Relaxed point defects in AgCdInSe3 (Cm)

Each is one defect in a periodic cell, named by the atoms that it adds and removes. Nearby atoms may have rearranged, and its site needn't be the most stable one. Unless it was free, the lattice is the bulk crystal's, which may come from another functional.

Ag in place of one Se atom (Ag9Cd8In8Se23, charge +2, atomic moments summing to 0.5 μB), loosely relaxed in r2SCAN+rVV10:
48
Lattice="2.6284 8.5249 -5.5328 2.6284 -8.5249 -5.5328 -11.5939 0 -5.4804" pbc="T T T"
Se -3.103 -2.111 -13.332
Se -3.097 2.097 -13.336
In -5.684 -2.108 -13.046
In -5.677 2.104 -13.044
In 1.824 -0.005 -12.38
Se -6.324 -4.229 -11.58
Se -6.393 -0.002 -11.632
Se -6.32 4.226 -11.58
Ag 5.173 0.001 -11.093
Ag -8.87 -4.248 -10.994
Ag -1.931 -2.207 -10.985
Ag -1.925 2.215 -10.993
Ag -8.865 4.251 -10.988
Se -2.464 0.005 -9.728
Se -2.51 4.359 -9.65
Se -2.522 -4.354 -9.649
Cd -5.026 -0.009 -9.377
Cd -5.097 -4.308 -9.211
Cd 2.057 -2.182 -9.158
Cd 2.065 2.176 -9.157
Cd -5.084 4.304 -9.217
Se -5.865 -2.079 -7.908
Se 1.332 -0.002 -7.861
Se -5.869 2.074 -7.92
Se 1.348 -4.283 -7.76
Se 1.36 4.281 -7.761
In -1.201 -4.27 -7.469
In -8.458 -2.16 -7.5
In -1.219 -0.004 -7.507
In -8.462 2.161 -7.501
In -1.188 4.265 -7.471
Se -1.916 -2.125 -6.076
Se -1.906 2.123 -6.078
Se -1.927 -6.378 -5.991
Se -9.031 0 -6.048
Se -1.932 6.369 -5.994
Ag -6.067 0.025 -5.939
Ag -4.471 2.333 -5.76
Ag -4.487 -2.287 -5.728
Ag 2.639 0.001 -5.599
Se 1.947 -2.116 -4.254
Se 1.942 2.117 -4.254
Se 1.979 -6.374 -4.218
Se 1.971 6.375 -4.22
Cd -0.598 -2.243 -3.769
Cd -0.602 2.24 -3.76
Cd -7.59 -0.013 -3.676
Se -1.198 -0.004 -2.445

Ag in place of one In atom (Ag9Cd8In7Se24, charge -2), relaxed in r2SCAN+rVV10:
48
Lattice="2.6284 8.5249 -5.5328 2.6284 -8.5249 -5.5328 -11.5939 0 -5.4804" pbc="T T T"
Se -3.152 -2.093 -13.341
Se -3.153 2.087 -13.348
In -5.711 -2.137 -13.012
In -5.712 2.131 -13.012
Se -6.345 -4.29 -11.58
Se -6.365 -0.002 -11.561
Se -6.347 4.283 -11.579
Ag -1.809 2.17 -11.057
Ag -1.798 -2.16 -11.049
Se -2.49 -4.282 -9.687
Se 4.575 -2.094 -9.709
Se -2.493 0.003 -9.713
Se 4.575 2.096 -9.71
Se -2.495 4.284 -9.685
Cd 1.965 -2.187 -9.29
Cd 1.965 2.177 -9.291
Cd -5.046 -4.318 -9.218
Cd -5.048 -0.002 -9.215
Cd -5.051 4.314 -9.215
Se 1.333 -4.307 -7.851
Se -5.773 -2.16 -7.862
Se 1.339 -0.004 -7.877
Se -5.771 2.154 -7.858
Se 1.329 4.294 -7.849
In -8.337 -2.116 -7.506
In -1.224 -0.002 -7.488
In -8.334 2.107 -7.505
In -1.241 -4.324 -7.44
In -1.245 4.316 -7.438
Se -1.895 -6.386 -6.056
Se -1.862 -2.132 -6.07
Se -8.995 -0.005 -6.06
Se -1.866 2.124 -6.068
Se -1.888 6.384 -6.057
Ag 2.647 -4.333 -5.579
Ag -4.467 -2.098 -5.553
Ag 2.618 -0.002 -5.57
Ag 2.644 4.335 -5.576
Ag -4.474 2.091 -5.542
Se 1.999 -2.173 -4.241
Se -5.089 -0.007 -4.201
Se 2.004 2.17 -4.241
Cd -0.581 -2.056 -3.688
Cd -7.579 -0.006 -3.748
Cd -0.575 2.04 -3.691
Se -1.311 -0.005 -2.321
Ag -3.888 0.003 -1.931
Ag -0.011 0.003 -0.094

Ag in place of one In atom (Ag9Cd8In7Se24, charge -1, atomic moments summing to 0.7 μB), relaxed in r2SCAN+rVV10:
48
Lattice="2.6284 8.5249 -5.5328 2.6284 -8.5249 -5.5328 -11.5939 0 -5.4804" pbc="T T T"
Se -3.139 2.094 -13.352
Se -3.141 -2.11 -13.344
In -5.712 -2.131 -13.023
In -5.709 2.124 -13.021
Se -6.346 -4.278 -11.586
Se -6.368 -0.004 -11.574
Se -6.346 4.269 -11.581
Ag -8.94 -4.322 -11.055
Ag -8.942 4.324 -11.051
Ag -1.811 -2.178 -11.037
Ag -1.815 2.174 -11.046
Se -2.481 -4.332 -9.691
Se -2.499 -0.001 -9.722
Se -2.481 4.327 -9.697
Cd 1.986 -2.176 -9.276
Cd 1.991 2.169 -9.267
Cd -5.055 -4.309 -9.229
Cd -5.06 -0.006 -9.235
Cd -5.052 4.296 -9.225
Se 1.344 -4.302 -7.851
Se -5.779 -2.154 -7.864
Se 1.346 -0.005 -7.866
Se -5.777 2.139 -7.858
Se 1.341 4.295 -7.845
In -8.35 -2.125 -7.504
In -1.214 -0.002 -7.503
In -8.35 2.113 -7.505
In -1.217 -4.323 -7.433
In -1.222 4.324 -7.437
Se -1.866 -2.128 -6.079
Se -8.999 -0.005 -6.061
Se -1.862 2.127 -6.08
Se -1.893 -6.375 -6.031
Se -1.896 6.382 -6.044
Ag -4.477 -2.077 -5.565
Ag 2.625 -0.003 -5.563
Ag -4.47 2.08 -5.562
Se 1.958 -6.424 -4.19
Se 1.987 -2.167 -4.238
Se -5.075 -0.001 -4.177
Se 1.991 2.164 -4.24
Se 1.956 6.428 -4.193
Cd -0.586 -2.055 -3.686
Cd -7.607 -0.013 -3.739
Cd -0.581 2.043 -3.688
Se -1.341 -0.003 -2.319
Ag -3.922 0.011 -1.898
Ag -0.011 0.004 -0.097

Cd in place of one Se atom (Ag8Cd9In8Se23, charge +2), relaxed in r2SCAN+rVV10:
48
Lattice="2.6284 8.5249 -5.5328 2.6284 -8.5249 -5.5328 -11.5939 0 -5.4804" pbc="T T T"
Ag -6.379 -0.003 -16.427
Cd -2.994 -0.002 -14.686
Se -3.138 -2.167 -13.28
Se -3.131 2.165 -13.282
In -5.742 -2.15 -13.004
In -5.733 2.149 -12.994
Se -6.378 -4.259 -11.556
Se -6.384 -0.002 -11.604
Se -6.37 4.258 -11.549
Ag -1.839 -2.226 -10.969
Ag -1.836 2.213 -10.969
Se -9.575 -6.322 -9.699
Se -2.465 -0.006 -9.742
Se -2.55 -4.342 -9.626
Se -2.543 4.33 -9.625
Cd 2.07 -2.099 -9.283
Cd -5.025 -0.002 -9.326
Cd 2.083 2.094 -9.281
Cd -5.135 -4.253 -9.217
Cd -5.126 4.253 -9.208
Se 1.355 -4.23 -7.88
Se 1.369 -0.002 -7.857
Se 1.363 4.225 -7.879
Se -5.793 -2.068 -7.836
Se -5.792 2.064 -7.836
In -1.175 -4.277 -7.461
In -8.364 -2.169 -7.471
In -1.188 -0.001 -7.543
In -8.364 2.166 -7.472
In -1.166 4.272 -7.463
Se -1.909 -6.406 -6.078
Se -9.008 -0.001 -6.094
Se -1.913 6.4 -6.085
Se -1.797 -2.105 -6.035
Se -1.792 2.103 -6.034
Ag -4.32 -2.514 -5.802
Ag -4.315 2.506 -5.804
Ag 2.626 -4.193 -5.601
Ag 2.638 -0.002 -5.569
Ag 2.637 4.185 -5.599
Cd -4.928 -0.003 -4.62
Se 1.98 -2.112 -4.194
Se 1.98 2.107 -4.194
Se 2.006 6.316 -4.226
Cd -0.557 -2.117 -3.631
Cd -0.557 2.112 -3.628
Se -1.297 -0.004 -2.251
In -3.857 -0.001 -1.955

Cd in place of one Se atom (Ag8Cd9In8Se23, charge +4), loosely relaxed in r2SCAN+rVV10:
48
Lattice="2.6284 8.5249 -5.5328 2.6284 -8.5249 -5.5328 -11.5939 0 -5.4804" pbc="T T T"
Cd -3.187 -0.002 -14.475
Se -3.16 -2.221 -13.202
Se -3.158 2.217 -13.201
In -5.767 -2.173 -12.989
In -5.765 2.168 -12.987
In 1.88 0.004 -12.327
Se -6.42 -0.002 -11.649
Se -6.432 -4.242 -11.502
Se -6.429 4.238 -11.499
Ag -8.993 -4.198 -10.916
Ag -1.856 -2.249 -10.905
Ag -1.858 2.24 -10.903
Ag -8.989 4.202 -10.914
Se -9.571 -6.394 -9.699
Se -2.395 -0.004 -9.731
Se -9.577 6.394 -9.698
Se -2.442 -4.427 -9.638
Se -2.438 4.424 -9.641
Cd -4.942 0 -9.519
Cd -4.994 -4.416 -9.296
Cd -4.988 4.414 -9.295
Cd 2.082 -2.165 -9.192
Cd 2.089 2.17 -9.19
Se -5.885 -2.107 -8.022
Se -5.884 2.106 -8.02
Se 1.364 0.002 -7.886
Se 1.406 -4.249 -7.76
Se 1.411 4.254 -7.76
In -8.505 -2.295 -7.537
In -1.167 0.003 -7.493
In -8.504 2.289 -7.537
In -1.125 -4.272 -7.436
In -1.12 4.276 -7.439
Cd -5.995 -0.001 -6.289
Se -1.886 -2.117 -6.08
Se -1.883 2.124 -6.081
Se -1.908 -6.371 -6
Ag -4.437 -2.455 -5.951
Se -8.711 -0.002 -6.034
Se -1.909 6.375 -6.007
Ag -4.435 2.454 -5.949
Ag 2.635 0 -5.644
Ag -11.518 -0.002 -5.468
Se 1.888 -2.041 -4.239
Se 1.889 2.043 -4.24
Cd -0.66 -2.223 -3.725
Cd -0.657 2.23 -3.725
Se -1.116 0.004 -2.346

Cd in place of one Se atom (Ag8Cd9In8Se23, charge -2), relaxed in r2SCAN+rVV10:
48
Lattice="2.6284 8.5249 -5.5328 2.6284 -8.5249 -5.5328 -11.5939 0 -5.4804" pbc="T T T"
In -5.664 2.08 -12.561
In -5.633 -2.087 -12.536
Cd -7.537 -0.015 -12.263
Se -6.243 -4.465 -11.523
Se -6.241 4.458 -11.526
Ag -8.834 -4.403 -11.201
Ag -8.831 4.438 -11.184
Ag -1.785 -2.106 -11.035
Ag -1.784 2.1 -11.03
Ag 5.178 0.003 -10.928
Cd -5.33 -0.006 -10.333
Se -2.764 -0.002 -9.839
Se -2.47 4.323 -9.752
Se -2.482 -4.322 -9.749
Se -9.399 -6.318 -9.512
Se -9.397 6.343 -9.485
Cd 2.239 -2.115 -9.238
Cd 2.24 2.115 -9.237
Cd -5.053 -4.226 -9.133
Cd -5.039 4.209 -9.143
Se -5.749 -1.889 -8.118
Se -5.749 1.879 -8.123
Se 1.316 -4.236 -7.89
Se 1.322 4.235 -7.879
Se -5.743 -6.371 -7.803
In -1.219 0 -7.792
Se 1.468 -0.001 -7.755
Se -5.728 6.358 -7.815
In -1.255 -4.255 -7.504
In -8.238 -2.068 -7.511
In -8.239 2.067 -7.514
In -1.25 4.257 -7.503
Se -1.916 -2.116 -6.118
Se -9.024 0 -6.077
Se -1.921 2.117 -6.122
Se -1.805 -6.413 -6.026
Se -1.802 6.414 -6.025
Ag -4.564 -2.084 -5.761
Ag -4.569 2.093 -5.762
Ag 1.943 0.011 -4.98
Se 1.945 -2.362 -4.187
Se -5.14 0.003 -4.211
Se 1.942 2.382 -4.186
Cd -0.66 -2.144 -3.769
Cd -0.662 2.14 -3.774
Cd -7.731 0.001 -3.676
Se -1.255 0 -2.29
In -3.851 0.001 -1.999

Cd in place of one Se atom (Ag8Cd9In8Se23, charge -4), loosely relaxed in r2SCAN+rVV10:
48
Lattice="2.6284 8.5249 -5.5328 2.6284 -8.5249 -5.5328 -11.5939 0 -5.4804" pbc="T T T"
In -5.559 -1.628 -13.07
In -5.568 1.636 -13.1
Se -6.21 -3.953 -11.652
Se -6.203 3.951 -11.653
Cd -7.285 0.017 -11.583
Se 0.781 -2.107 -11.496
Se 0.781 2.106 -11.495
Ag -8.764 -4.114 -11.31
Ag -8.753 4.128 -11.296
Ag -1.89 -1.952 -11.06
Ag -1.888 1.953 -11.065
Ag 5.2 -0.006 -11.041
Se -9.431 -6.218 -9.878
Se -3.169 0.004 -9.886
Se -9.425 6.222 -9.852
Se -2.458 -4.197 -9.69
Se -2.452 4.195 -9.687
Cd -5.784 -0.003 -9.404
Cd -5.081 -4.113 -9.271
Cd -5.074 4.113 -9.268
Cd 2.315 -2.013 -9.194
Cd 2.317 2.023 -9.19
In -0.933 -0.012 -8.328
Se -5.597 -6.335 -7.959
Se -5.592 6.336 -7.957
Se 1.265 -4.175 -7.942
Se 1.276 4.183 -7.931
Se -5.828 -2.128 -7.694
Se -5.829 2.127 -7.696
Se 1.964 0.003 -7.502
In -1.285 -4.221 -7.415
In -1.276 4.22 -7.413
In -8.381 -2.274 -7.234
In -8.382 2.273 -7.235
Se -1.816 -2.003 -6.196
Se -1.809 1.999 -6.2
Se -8.994 -0.001 -6.005
Ag -4.35 -2.206 -5.514
Ag -4.341 2.212 -5.523
Ag 2.069 0.005 -4.503
Se -4.97 0.006 -4.191
Se 1.871 -2.432 -3.989
Se 1.866 2.44 -3.985
Cd -0.743 -2.177 -3.801
Cd -0.748 2.179 -3.8
Cd -7.555 0.001 -3.73
Se -1.292 0 -2.354
In -3.844 -0.001 -1.908

Cd in place of one Se atom (Ag8Cd9In8Se23, charge +3, atomic moments summing to 0.6 μB), relaxed in r2SCAN+rVV10:
48
Lattice="2.6284 8.5249 -5.5328 2.6284 -8.5249 -5.5328 -11.5939 0 -5.4804" pbc="T T T"
Cd -2.804 -0.003 -14.658
Se -3.135 -2.174 -13.294
Se -3.132 2.169 -13.295
In -5.733 -2.132 -13.026
In -5.73 2.126 -13.025
In 1.843 0.002 -12.363
Se -6.385 -4.239 -11.569
Se -6.393 -0.003 -11.629
Se -6.383 4.232 -11.568
Ag -8.941 -4.232 -10.969
Ag -1.896 -2.21 -10.969
Ag -1.897 2.208 -10.968
Ag -8.938 4.233 -10.968
Se -2.463 -0.001 -9.737
Se -2.514 -4.354 -9.646
Se -2.512 4.355 -9.648
Cd -5.024 -0.002 -9.39
Cd -5.088 -4.299 -9.256
Cd -5.086 4.295 -9.254
Cd 2.066 -2.176 -9.188
Cd 2.073 2.181 -9.187
Se -5.855 -2.077 -7.917
Se 1.343 0.003 -7.896
Se -5.856 2.072 -7.916
Se 1.372 -4.27 -7.778
Se 1.377 4.276 -7.778
In -1.167 -4.269 -7.471
In -8.447 -2.227 -7.538
In -1.196 0.002 -7.524
In -8.449 2.22 -7.538
In -1.162 4.272 -7.475
Se -1.873 -2.119 -6.084
Se -8.942 -0.002 -6.109
Se -1.873 2.124 -6.087
Se -1.925 -6.369 -6.01
Se -1.925 6.372 -6.015
Ag -4.42 -2.409 -5.806
Ag -4.42 2.413 -5.806
Cd -5.904 0.001 -5.678
Ag 2.642 0 -5.653
Ag -11.567 -0.003 -5.505
Se 1.938 -2.079 -4.261
Se 1.938 2.08 -4.262
Se 1.993 -6.393 -4.231
Se 1.987 6.391 -4.23
Cd -0.602 -2.221 -3.746
Cd -0.602 2.231 -3.749
Se -1.167 0.005 -2.403

Cd in place of one Se atom (Ag8Cd9In8Se23, charge -1, atomic moments summing to 0.6 μB), loosely relaxed in r2SCAN+rVV10:
48
Lattice="2.6284 8.5249 -5.5328 2.6284 -8.5249 -5.5328 -11.5939 0 -5.4804" pbc="T T T"
Se -6.776 -2.119 -14.99
Cd -2.518 -0.014 -14.719
Se -3.269 2.089 -13.298
In -5.882 2.187 -12.801
In -5.694 -2.096 -12.524
Cd -7.377 0.07 -11.907
Se -6.236 -4.489 -11.526
Se -6.291 4.478 -11.538
Ag -8.877 4.515 -11.186
Ag -1.795 -2.179 -11.074
Ag -1.822 2.158 -11.088
Ag 5.212 -0.007 -11
Cd -5.174 -0.202 -9.938
Se -2.512 -4.349 -9.767
Se -2.544 -0.013 -9.816
Se -9.496 -6.274 -9.719
Se -2.495 4.319 -9.744
Cd 2.232 -2.056 -9.286
Cd 2.181 2.111 -9.279
Cd -5.067 4.234 -9.17
Cd -5.067 -4.356 -9.127
Se -5.717 1.885 -8.125
Se 1.31 -4.205 -7.984
Se -5.714 -2.051 -7.985
Se 1.332 4.245 -7.899
Se -5.795 6.354 -7.796
In -1.161 -0.001 -7.663
Se 1.514 0.015 -7.737
In -1.244 -4.279 -7.547
In -8.246 -2.06 -7.508
In -8.223 2.062 -7.539
In -1.236 4.275 -7.521
Se -1.845 -6.407 -6.065
Se -1.881 -2.122 -6.14
Se -9.009 0.012 -6.093
Se -1.89 2.114 -6.133
Se -1.813 6.42 -6.053
Ag 2.768 -4.341 -5.85
Ag -4.532 2.084 -5.763
Ag -4.497 -2.068 -5.638
Ag 1.88 0.021 -4.933
Se 1.995 -2.359 -4.222
Se -5.189 0.032 -4.208
Se 1.976 2.403 -4.219
Cd -0.622 -2.149 -3.783
Cd -0.63 2.136 -3.773
Se -1.262 -0.007 -2.328
In -3.86 0.005 -2.024

Cd in place of one Se atom (Ag8Cd9In8Se23, charge -3, atomic moments summing to 0.6 μB), relaxed in r2SCAN+rVV10:
48
Lattice="2.6284 8.5249 -5.5328 2.6284 -8.5249 -5.5328 -11.5939 0 -5.4804" pbc="T T T"
In -5.512 -1.566 -13.21
In -5.516 1.578 -13.216
Se -6.184 -3.863 -11.664
Se -6.178 3.872 -11.665
Cd -7.33 0.018 -11.576
Se 0.757 -2.112 -11.49
Se 0.759 2.107 -11.488
Ag -8.726 -4.115 -11.286
Ag -8.72 4.114 -11.28
Ag -1.906 -1.97 -11.052
Ag -1.904 1.968 -11.062
Ag 5.218 -0.004 -11.028
Se -9.465 -6.225 -9.865
Se -3.166 0.004 -9.893
Se -9.458 6.222 -9.858
Se -2.452 -4.208 -9.675
Se -2.447 4.203 -9.678
Cd -5.765 0.011 -9.415
Cd -5.064 -4.077 -9.267
Cd -5.058 4.083 -9.268
Cd 2.263 -2.029 -9.188
Cd 2.259 2.029 -9.182
In -0.948 -0.018 -8.31
Se -5.59 -6.334 -7.982
Se -5.585 6.337 -7.976
Se 1.276 -4.19 -7.897
Se 1.284 4.195 -7.894
Se -5.832 -2.103 -7.688
Se -5.835 2.117 -7.683
Se 1.94 -0.003 -7.506
In -1.283 -4.221 -7.393
In -1.277 4.217 -7.397
In -8.371 -2.311 -7.261
In -8.376 2.32 -7.26
Se -1.811 -1.997 -6.188
Se -1.804 1.99 -6.197
Se -8.991 0.003 -6.028
Ag -4.334 -2.203 -5.506
Ag -4.324 2.208 -5.512
Ag 2.05 0.003 -4.446
Se -4.956 0.004 -4.187
Se 1.863 -2.437 -3.986
Se 1.855 2.442 -3.982
Cd -0.764 -2.172 -3.785
Cd -7.535 0 -3.765
Cd -0.774 2.175 -3.786
Se -1.294 0.001 -2.333
In -3.848 -0.003 -1.894

Cd in place of one In atom (Ag8Cd9In7Se24, charge -1), relaxed in r2SCAN+rVV10:
48
Lattice="2.6284 8.5249 -5.5328 2.6284 -8.5249 -5.5328 -11.5939 0 -5.4804" pbc="T T T"
Se -3.155 2.107 -13.36
Se -3.153 -2.117 -13.347
In -5.713 -2.137 -13.008
In -5.713 2.131 -13.008
Se -6.353 -4.279 -11.576
Se -6.363 -0.002 -11.567
Se -6.352 4.273 -11.576
Ag -1.825 -2.134 -11.056
Ag -1.836 2.145 -11.073
Se -2.495 -4.267 -9.697
Se -2.501 0.005 -9.708
Se -2.5 4.267 -9.699
Cd 2.008 -2.162 -9.277
Cd 2.004 2.149 -9.272
Cd -5.055 -4.292 -9.222
Cd -5.063 -0.002 -9.217
Cd -5.06 4.286 -9.219
Se 1.339 -4.284 -7.851
Se 1.342 -0.007 -7.865
Se -5.775 -2.149 -7.845
Se -5.772 2.143 -7.84
Se 1.333 4.272 -7.85
In -1.23 -4.294 -7.472
In -8.337 -2.125 -7.493
In -1.221 -0.005 -7.497
In -8.334 2.118 -7.489
In -1.236 4.281 -7.472
Se -1.867 -2.134 -6.07
Se -8.993 -0.004 -6.054
Se -1.867 2.122 -6.068
Se -1.891 6.358 -6.053
Se -1.894 -6.365 -6.049
Ag 2.646 -4.292 -5.572
Ag 2.632 -0.001 -5.567
Ag 2.645 4.296 -5.573
Ag -4.46 -2.127 -5.549
Ag -4.463 2.123 -5.538
Se 1.964 -6.404 -4.188
Se 1.989 -2.151 -4.222
Se -5.137 -0.005 -4.229
Se 1.997 2.151 -4.222
Se 1.968 6.409 -4.19
Cd -0.585 -2.099 -3.701
Cd -7.649 -0.011 -3.72
Cd -0.575 2.088 -3.704
Se -1.264 -0.003 -2.32
Cd -3.868 -0.001 -1.978
Ag 0.006 0.007 -0.045

In in place of one Se atom (Ag8Cd8In9Se23, charge +1), relaxed in r2SCAN+rVV10:
48
Lattice="2.6284 8.5249 -5.5328 2.6284 -8.5249 -5.5328 -11.5939 0 -5.4804" pbc="T T T"
Se -3.133 -2.067 -13.313
Se -3.128 2.047 -13.317
In -5.713 -2.147 -12.954
In -5.708 2.131 -12.957
Se -6.394 -0.005 -11.556
Se -6.307 -4.296 -11.528
Se -6.304 4.278 -11.527
Ag -1.746 -2.214 -11.035
Ag -1.749 2.212 -11.036
Ag 5.068 -0.004 -10.7
Se -9.562 -2.203 -9.735
Se -2.437 -0.001 -9.745
Se -9.563 2.196 -9.737
Se -2.535 -4.284 -9.602
Se -2.534 4.281 -9.601
Cd 1.999 -2.092 -9.286
Cd -4.987 -0.008 -9.3
Cd 2.001 2.099 -9.279
Cd -5.123 -4.316 -9.144
Cd -5.123 4.298 -9.142
Se 1.332 -4.247 -7.903
Se 1.334 4.256 -7.902
Se -5.797 -2.08 -7.827
Se 1.348 0.001 -7.817
Se -5.797 2.062 -7.823
In -8.384 -2.138 -7.485
In -1.212 0.004 -7.517
In -8.385 2.122 -7.486
In -1.189 -4.307 -7.397
In -1.187 4.315 -7.397
Se -9.325 -0.008 -6.232
Se -1.83 -6.493 -6.129
Se -1.831 6.503 -6.135
Se -1.825 -2.099 -6.003
Se -1.823 2.106 -6.003
Ag 2.695 -4.287 -5.688
Ag -4.365 -2.487 -5.732
Ag -4.366 2.48 -5.731
Ag 2.698 4.281 -5.686
Ag 2.608 -0.004 -5.504
In -5.407 -0.006 -4.582
Se 1.963 -6.26 -4.129
Se 1.961 6.253 -4.128
Cd -8.136 -0.014 -3.909
Cd -0.497 -2.081 -3.633
Cd -0.498 2.089 -3.633
In -3.639 0.012 -2.314
Se -1.055 0.004 -2.143

In in place of one Se atom (Ag8Cd8In9Se23, charge +3), relaxed in r2SCAN+rVV10:
48
Lattice="2.6284 8.5249 -5.5328 2.6284 -8.5249 -5.5328 -11.5939 0 -5.4804" pbc="T T T"
Cd -3.303 -0.012 -14.579
Se -3.182 -2.206 -13.252
Se -3.174 2.186 -13.257
In -5.783 -2.177 -12.954
In -5.776 2.168 -12.956
In 1.898 0.003 -12.335
Se -6.38 -0.003 -11.589
Se -6.446 -4.285 -11.534
Se -6.439 4.273 -11.535
Ag -1.86 -2.174 -10.968
Ag -1.862 2.183 -10.967
Ag -9.005 4.256 -10.92
Se -9.588 -6.453 -9.676
Se -2.461 0.003 -9.699
Se -9.592 6.438 -9.675
Se -2.504 -4.335 -9.649
Se -2.504 4.34 -9.646
Cd -5.074 -4.333 -9.27
Cd -5.016 -0.008 -9.347
Cd -5.074 4.316 -9.266
Cd 2.067 -2.164 -9.197
Cd 2.072 2.169 -9.191
Se -5.811 -2.124 -7.924
Se 1.364 0.002 -7.875
Se -5.814 2.108 -7.919
Se 1.389 -4.26 -7.778
Se 1.395 4.266 -7.774
In -1.149 -4.269 -7.481
In -8.389 -2.256 -7.54
In -1.173 0 -7.511
In -8.392 2.245 -7.537
In -1.144 4.269 -7.483
Se -1.811 -2.124 -6.058
Se -8.723 -0.007 -6.118
Se -1.811 2.126 -6.06
Se -1.909 -6.373 -6.022
Se -1.909 6.376 -6.029
Ag -4.328 -2.511 -5.85
Ag -4.328 2.515 -5.85
Ag 2.66 -0.008 -5.63
In -5.616 -0.002 -5.453
Ag 2.579 -4.271 -5.443
Ag -11.304 -0.01 -5.435
Se 1.958 -2.081 -4.238
Se 1.961 2.068 -4.238
Cd -0.577 -2.198 -3.693
Cd -0.573 2.21 -3.698
Se -1.075 0.006 -2.291

In in place of one Se atom (Ag8Cd8In9Se23, charge -1), relaxed in r2SCAN+rVV10:
48
Lattice="2.6284 8.5249 -5.5328 2.6284 -8.5249 -5.5328 -11.5939 0 -5.4804" pbc="T T T"
Se -6.786 2.139 -14.954
Se -6.786 -2.122 -14.939
In -5.571 -2.091 -12.483
In -5.59 2.084 -12.498
In -7.585 -0.013 -12.217
Se -6.259 -4.482 -11.54
Se -6.26 4.476 -11.541
Ag -8.851 -4.476 -11.127
Ag -1.742 -2.164 -11.074
Ag -1.743 2.159 -11.068
Ag -8.851 4.497 -11.116
Ag 5.199 0.003 -10.953
Cd -5.184 -0.006 -10.221
Se -2.485 -4.317 -9.762
Se -2.568 -0.002 -9.844
Se -2.478 4.32 -9.766
Cd -5.057 -4.241 -9.16
Cd 2.207 -2.12 -9.24
Cd 2.209 2.123 -9.24
Cd -5.048 4.229 -9.166
Se -5.728 -1.904 -8.126
Se -5.727 1.897 -8.129
Se 1.35 -4.243 -7.864
Se 1.178 0.001 -7.899
Se 1.354 4.244 -7.856
Se -5.712 -6.379 -7.807
Se -5.703 6.371 -7.817
In -1.412 0.001 -7.605
In -1.224 -4.264 -7.544
In -8.234 -2.06 -7.546
In -8.233 2.058 -7.549
In -1.221 4.267 -7.545
Se -1.774 -6.396 -6.05
Se -1.936 -2.144 -6.098
Se -9.02 0 -6.104
Se -1.94 2.147 -6.101
Se -1.772 6.399 -6.051
Ag -4.595 -2.083 -5.751
Ag -4.6 2.091 -5.751
Ag 1.756 0.006 -5.158
Se 1.962 -2.338 -4.234
Se -5.14 0.003 -4.217
Se 1.962 2.349 -4.234
Cd -0.626 -2.141 -3.743
Cd -7.733 0.001 -3.706
Cd -0.626 2.14 -3.749
Se -1.245 0.001 -2.29
In -3.841 0.002 -2.01

In in place of one Se atom (Ag8Cd8In9Se23, charge -3), loosely relaxed in r2SCAN+rVV10:
48
Lattice="2.6284 8.5249 -5.5328 2.6284 -8.5249 -5.5328 -11.5939 0 -5.4804" pbc="T T T"
In -5.672 -1.873 -13.114
In -5.684 1.877 -13.129
Se -6.235 -4.131 -11.622
In -7.015 0.004 -11.575
Se -6.231 4.131 -11.622
Se 0.749 -2.108 -11.51
Se 0.748 2.108 -11.508
Ag -8.792 -4.083 -11.319
Ag -8.787 4.094 -11.316
Ag -1.913 -1.988 -11.079
Ag -1.914 1.986 -11.09
Ag 5.191 0.001 -11.01
Se -9.481 6.204 -9.905
Se -3.026 0.003 -9.814
Se -2.457 -4.207 -9.682
Se -2.451 4.204 -9.684
Cd -5.056 -4.155 -9.257
Cd -5.598 -0.003 -9.273
Cd -5.05 4.155 -9.257
Cd 2.262 -2.019 -9.212
Cd 2.257 2.02 -9.207
In -0.854 -0.005 -8.198
Se -5.694 -6.341 -7.942
Se 1.259 -4.177 -7.949
Se 1.263 4.183 -7.946
Se -5.684 6.34 -7.939
Se -5.788 -2.155 -7.678
Se -5.79 2.154 -7.682
Se 2.023 -0.002 -7.484
In -1.285 -4.22 -7.406
In -1.281 4.22 -7.407
In -8.347 -2.191 -7.335
In -8.348 2.192 -7.336
Se -1.808 -1.991 -6.19
Se -1.805 1.991 -6.192
Se -9.011 0 -6.014
Ag -4.326 -2.184 -5.462
Ag -4.324 2.192 -5.472
Ag 2.185 0.008 -4.694
Se 2.103 -6.198 -4.436
Se -5.034 0.005 -4.175
Se 1.864 -2.393 -4.022
Se 1.859 2.406 -4.018
Cd -0.751 -2.16 -3.781
Cd -0.757 2.164 -3.78
Cd -7.615 0.001 -3.702
Se -1.304 0.001 -2.33
In -3.862 0.001 -1.913

In in place of one Se atom (Ag8Cd8In9Se23, charge +2, atomic moments summing to 0.6 μB), relaxed in r2SCAN+rVV10:
48
Lattice="2.6284 8.5249 -5.5328 2.6284 -8.5249 -5.5328 -11.5939 0 -5.4804" pbc="T T T"
Cd -3.308 -0.004 -14.584
Se -3.183 -2.188 -13.229
Se -3.178 2.181 -13.232
In -5.792 -2.181 -12.946
In -5.786 2.178 -12.943
Se -6.388 -0.002 -11.565
Se -6.443 -4.294 -11.524
Se -6.441 4.29 -11.522
Ag -1.766 -2.205 -10.972
Ag -1.766 2.206 -10.975
Ag -8.688 8.518 -10.882
Se -9.567 -6.397 -9.679
Se -2.438 0 -9.724
Se -9.576 6.391 -9.679
Se -2.514 -4.325 -9.62
Se -2.517 4.32 -9.618
Cd 2.059 -2.082 -9.317
Cd -4.992 -0.005 -9.315
Cd 2.07 2.078 -9.315
Cd -5.09 -4.321 -9.245
Cd -5.093 4.313 -9.237
Se 1.36 -4.215 -7.899
Se -5.761 -2.122 -7.877
Se 1.378 -0.001 -7.852
Se -5.762 2.111 -7.874
Se 1.363 4.213 -7.902
In -8.338 -2.23 -7.511
In -1.172 -0.002 -7.518
In -8.34 2.225 -7.512
In -1.165 -4.278 -7.426
In -1.162 4.271 -7.427
Se -1.878 -6.427 -6.108
Se -8.764 -0.002 -6.109
Se -1.879 6.422 -6.114
Se -1.776 -2.098 -6.002
Se -1.776 2.095 -6.001
Ag -4.296 -2.519 -5.794
Ag -4.299 2.504 -5.791
Ag 2.532 -4.25 -5.576
Ag 2.633 -0.001 -5.564
Ag 2.534 4.249 -5.579
In -5.375 -0.009 -4.998
Se 1.978 -2.12 -4.206
Se 1.978 2.12 -4.207
Cd -0.552 -2.075 -3.571
Cd -0.55 2.077 -3.572
In -3.839 0 -2.135
Se -1.227 0.001 -2.128
